Relaxed structures: Fddd BaAu2P4(001) on P4/nmm SrTiN2(001)

3 cells of BaAu2P4(001) on 6 of SrTiN2(001), with [110] along [110]; the film is strained by +4.8% and −1.1% in the plane and −1.7% along its normal. The learned potential PET-MAD placed the film on the substrate, for up to three pairs of terminations. DFT then relaxed up to 6 Å on each side of the interface, with the rest of the substrate held and the rest of the film rigid, and the same atoms of each slab alone.

The interface (30 Au, 15 Ba, 72 N, 60 P, 36 Sr and 36 Ti atoms), relaxed in r2SCAN+rVV10:
249
Lattice="3.877 3.877 0 -11.6311 11.6311 0 0 0 61.44" pbc="T T F"
Sr 0.007 1.942 6.514
Sr -3.87 5.819 6.514
Sr 0.007 5.819 6.514
Sr -7.747 9.696 6.514
Sr -3.87 9.696 6.514
Sr -7.747 13.573 6.514
N -1.935 3.877 6.671
N 1.942 3.877 6.671
N -5.812 7.754 6.671
N -1.935 7.754 6.671
N -9.689 11.631 6.671
N -5.812 11.631 6.671
Ti -1.937 3.88 8.486
Ti 1.94 3.88 8.486
Ti -5.814 7.757 8.486
Ti -1.937 7.757 8.486
Ti -9.691 11.634 8.486
Ti -5.814 11.634 8.486
N -0.002 0.002 9.146
N 1.935 1.941 9.148
N -3.879 3.879 9.146
N -0.002 3.879 9.146
N -1.942 5.818 9.148
N 1.935 5.818 9.148
N -7.756 7.756 9.146
N -3.879 7.756 9.146
N -5.819 9.695 9.148
N -1.942 9.695 9.148
N -7.756 11.633 9.146
N -5.819 13.572 9.148
Ti 0 1.94 9.804
Ti -3.877 5.817 9.804
Ti 0 5.817 9.804
Ti -7.754 9.694 9.804
Ti -3.877 9.694 9.804
Ti -7.754 13.571 9.804
N 0 1.939 11.632
N -3.877 5.816 11.632
N 0 5.816 11.632
N -7.754 9.693 11.632
N -3.877 9.693 11.632
N -7.754 13.57 11.632
Sr -1.939 3.877 11.739
Sr 1.938 3.877 11.739
Sr -5.815 7.754 11.739
Sr -1.938 7.754 11.739
Sr -9.693 11.631 11.739
Sr -5.815 11.631 11.739
Sr 0 1.939 14.229
Sr -3.877 5.816 14.229
Sr 0 5.816 14.229
Sr -7.754 9.693 14.229
Sr -3.877 9.693 14.229
Sr -7.754 13.57 14.229
N -1.939 3.877 14.335
N 1.938 3.877 14.335
N -5.815 7.754 14.335
N -1.938 7.754 14.335
N -9.693 11.631 14.335
N -5.815 11.631 14.335
Ti -1.939 3.877 16.163
Ti 1.938 3.877 16.163
Ti -5.815 7.754 16.163
Ti -1.938 7.754 16.163
Ti -9.693 11.631 16.163
Ti -5.815 11.631 16.163
N 0 0 16.83
N -1.939 1.938 16.83
N 1.938 1.939 16.83
N -3.877 3.877 16.83
N 0 3.877 16.83
N -5.816 5.816 16.83
N -1.938 5.816 16.83
N -7.754 7.754 16.83
N -3.877 7.754 16.83
N -9.693 9.693 16.83
N -5.816 9.693 16.83
N -7.754 11.631 16.83
Ti 0 1.939 17.496
Ti -3.877 5.816 17.496
Ti 0 5.816 17.496
Ti -7.754 9.693 17.496
Ti -3.877 9.693 17.496
Ti -7.754 13.57 17.496
N 0 1.939 19.325
N -3.877 5.816 19.325
N 0 5.816 19.325
N -7.754 9.693 19.325
N -3.877 9.693 19.325
N -7.754 13.57 19.325
Sr -1.939 3.877 19.431
Sr 1.938 3.877 19.431
Sr -5.815 7.754 19.431
Sr -1.938 7.754 19.431
Sr -9.693 11.631 19.431
Sr -5.815 11.631 19.431
Sr 0 1.939 21.921
Sr -3.877 5.816 21.921
Sr 0 5.816 21.921
Sr -7.754 9.693 21.921
Sr -3.877 9.693 21.921
Sr -7.754 13.57 21.921
N -1.939 3.877 22.027
N 1.938 3.877 22.027
N -5.815 7.754 22.027
N -1.938 7.754 22.027
N -9.693 11.631 22.027
N -5.815 11.631 22.027
Ti 1.941 3.88 23.849
Ti -5.819 7.745 23.847
Ti -1.948 7.755 23.846
Ti -1.949 3.875 23.858
Ti -9.684 11.628 23.856
Ti -5.814 11.627 23.851
N -1.94 5.797 24.445
N -0.004 0.039 24.52
N 1.917 1.958 24.53
N 0.011 3.845 24.532
N -3.881 7.747 24.495
N 0.003 7.735 24.478
N -9.69 9.707 24.495
N -5.827 9.689 24.465
N -1.947 9.685 24.519
N -7.763 11.635 24.514
N -3.885 11.627 24.486
N -1.913 1.921 24.599
Ti 0.005 1.948 25.177
Ti -3.882 5.811 25.158
Ti -0.051 5.829 25.191
Ti -7.734 9.666 25.175
Ti -3.901 9.687 25.172
Ti -7.731 13.557 25.171
Sr 1.956 3.903 26.993
N -3.857 5.806 26.953
N -0.125 5.844 26.978
N -7.72 9.645 26.985
N -3.937 9.686 26.972
N -7.742 13.58 26.955
N 0.033 1.945 27.128
Sr -5.798 7.68 27.229
Sr -9.536 11.49 27.233
Sr -2.096 3.955 27.326
Sr -2.011 7.824 27.256
Sr -5.78 11.593 27.323
P 0.147 1.772 28.788
Au 1.089 3.715 29.83
P -1.717 2.031 29.933
P -2.173 9.889 30.01
P -7.59 12.527 30.024
Au -8.518 10.377 30.217
Au -3.106 7.798 30.43
P -5.638 12.181 30.799
P -4.123 5.739 30.941
Ba -11.371 11.534 31.413
Ba -0.52 5.973 31.53
Ba -6.073 8.754 31.608
P -0.923 2.102 33.338
P 1.038 3.092 33.27
P -4.148 5.537 33.293
P -2.244 8.457 33.31
P -7.447 11.123 33.339
P -5.434 12.008 33.308
Au -2.474 3.872 33.54
Au -3.8 10.265 33.523
Au -8.992 12.94 33.481
Au -0.562 5.783 35.089
Au -5.731 8.367 35.089
Au -10.901 10.952 35.089
P -0.872 1.095 35.305
P 1.041 4.014 35.305
P -4.129 6.598 35.305
P -2.164 7.556 35.305
P -7.333 10.141 35.305
P -5.421 13.06 35.305
Ba -2.492 3.838 37.016
Ba -3.784 10.299 37.016
Ba -8.954 12.884 37.016
P 3.106 4.264 38.669
P 0.954 4.708 38.675
P -2.064 6.849 38.669
P -4.215 7.293 38.675
P -7.233 9.434 38.669
P -9.385 9.877 38.675
Au 0.088 2.548 38.81
Au -5.081 5.133 38.81
Au -6.373 11.594 38.81
Au -2.494 3.84 40.556
Au -3.786 10.302 40.556
Au -8.955 12.886 40.556
P 0.524 5.555 40.691
P -1.632 6.003 40.687
P -4.645 8.14 40.691
P -6.802 8.588 40.687
P -9.815 10.725 40.691
P -8.094 15.049 40.687
Ba 0.093 2.546 42.353
Ba -5.076 5.131 42.353
Ba -6.368 11.592 42.353
P -1.542 5.305 44.064
P 0.423 6.26 44.067
P -6.711 7.889 44.064
P -4.746 8.845 44.067
P -9.916 11.429 44.067
P -8.003 14.351 44.064
Au 2.026 4.49 44.275
Au -3.143 7.075 44.275
Au -8.313 9.659 44.275
Au 0.084 2.552 45.839
Au -5.085 5.136 45.839
Au -6.378 11.598 45.839
P -1.518 4.325 46.054
P -6.687 6.91 46.054
P 0.395 7.245 46.054
P -4.775 9.829 46.054
P -9.944 12.414 46.054
P -7.98 13.372 46.054
Ba 2.031 4.484 47.765
Ba -3.138 7.068 47.765
Ba -8.308 9.653 47.765
P -1.417 3.618 49.418
P -3.569 4.062 49.424
P -2.71 10.08 49.418
P -4.861 10.524 49.424
P -7.879 12.664 49.418
P -10.031 13.108 49.424
Au -0.558 5.779 49.559
Au -5.727 8.364 49.559
Au -10.897 10.948 49.559
Au 2.018 4.5 51.285
Au -3.151 7.084 51.285
Au -8.321 9.669 51.285
P 1.149 2.346 51.441
P -1.016 2.784 51.427
P -4.021 4.931 51.441
P -2.308 9.246 51.427
P -5.313 11.393 51.441
P -7.478 11.831 51.427
Ba -0.646 5.729 53.095
Ba -5.815 8.313 53.095
Ba -7.107 14.775 53.095
P 1.189 2.574 54.37
P -3.981 5.159 54.37
P -5.273 11.62 54.37
Au -2.303 3.52 54.812
Au -3.596 9.982 54.812
Au -8.765 12.567 54.812
P -0.637 1.867 55.002
P -1.929 8.329 55.002
P -7.099 10.914 55.002

The strained slab of Fddd BaAu2P4(001) alone (30 Au, 15 Ba and 60 P atoms), relaxed in r2SCAN+rVV10:
105
Lattice="3.877 3.877 0 -11.6311 11.6311 0 0 0 40.32" pbc="T T F"
P 0.691 2.476 7.296
Au 1.633 4.605 7.56
P -2.114 9.78 7.856
P -1.22 2.815 8.001
P -7.57 12.505 8.033
Au -3.068 7.706 8.31
Au -8.488 10.394 8.326
P -4.132 5.659 8.84
P -5.624 12.212 8.867
Ba -5.997 8.68 9.397
Ba -11.336 11.451 9.383
Ba -0.66 5.802 9.492
P 1.011 3.073 11.24
P -4.19 5.531 11.249
P -2.283 8.439 11.248
P -5.495 11.973 11.248
P -0.958 2.108 11.278
P -7.495 11.064 11.279
Au -3.833 10.255 11.45
Au -9.025 12.901 11.427
Au -2.553 3.84 11.507
Au -0.621 5.767 13.036
Au -5.791 8.352 13.036
Au -7.083 14.813 13.036
P -0.931 1.079 13.252
P 0.982 3.998 13.252
P -4.188 6.583 13.252
P -2.223 7.541 13.252
P -7.393 10.125 13.252
P -5.48 13.044 13.252
Ba -2.551 3.822 14.963
Ba -3.844 10.284 14.963
Ba -9.013 12.868 14.963
P 3.047 4.248 16.615
P 0.895 4.692 16.622
P -2.123 6.833 16.615
P -4.274 7.277 16.622
P -7.292 9.418 16.615
P -9.444 9.862 16.622
Au 0.029 2.532 16.757
Au -1.263 8.994 16.757
Au -6.433 11.579 16.757
Au -2.553 3.824 18.503
Au -3.845 10.286 18.503
Au -9.014 12.871 18.503
P 0.465 5.54 18.637
P -1.691 5.987 18.634
P -4.704 8.124 18.637
P -6.861 8.572 18.634
P -9.874 10.709 18.637
P -8.153 15.034 18.634
Ba 0.034 2.53 20.3
Ba -1.258 8.992 20.3
Ba -6.428 11.577 20.3
P -1.601 5.289 22.01
P 0.364 6.244 22.014
P -6.77 7.874 22.01
P -4.806 8.829 22.014
P -9.975 11.413 22.014
P -8.063 14.335 22.01
Au 1.967 4.474 22.222
Au -3.203 7.059 22.222
Au -8.372 9.644 22.222
Au 0.025 2.536 23.785
Au -1.267 8.998 23.785
Au -6.437 11.582 23.785
P -1.577 4.31 24.001
P -6.746 6.894 24.001
P 0.335 7.229 24.001
P -4.834 9.813 24.001
P -10.003 12.398 24.001
P -8.039 13.356 24.001
Ba 1.972 4.468 25.712
Ba -3.197 7.053 25.712
Ba -8.367 9.637 25.712
P -1.476 3.602 27.364
P -3.628 4.046 27.371
P -2.769 10.064 27.364
P -4.921 10.508 27.371
P -7.938 12.649 27.364
P -10.09 13.093 27.371
Au -0.617 5.763 27.506
Au -5.786 8.348 27.506
Au -7.079 14.81 27.506
Au 1.959 4.484 29.232
Au -3.211 7.069 29.232
Au -8.38 9.653 29.232
P 1.09 2.331 29.388
P -1.075 2.769 29.373
P -4.08 4.915 29.388
P -2.368 9.23 29.373
P -5.372 11.377 29.388
P -7.537 11.815 29.373
Ba -0.705 5.713 31.042
Ba -5.874 8.298 31.042
Ba -7.167 14.759 31.042
P 1.129 2.558 32.316
P -4.04 5.143 32.316
P -5.332 11.605 32.316
Au -2.362 3.505 32.759
Au -3.655 9.966 32.759
Au -8.824 12.551 32.759
P -0.696 1.852 32.949
P -1.989 8.313 32.949
P -7.158 10.898 32.949
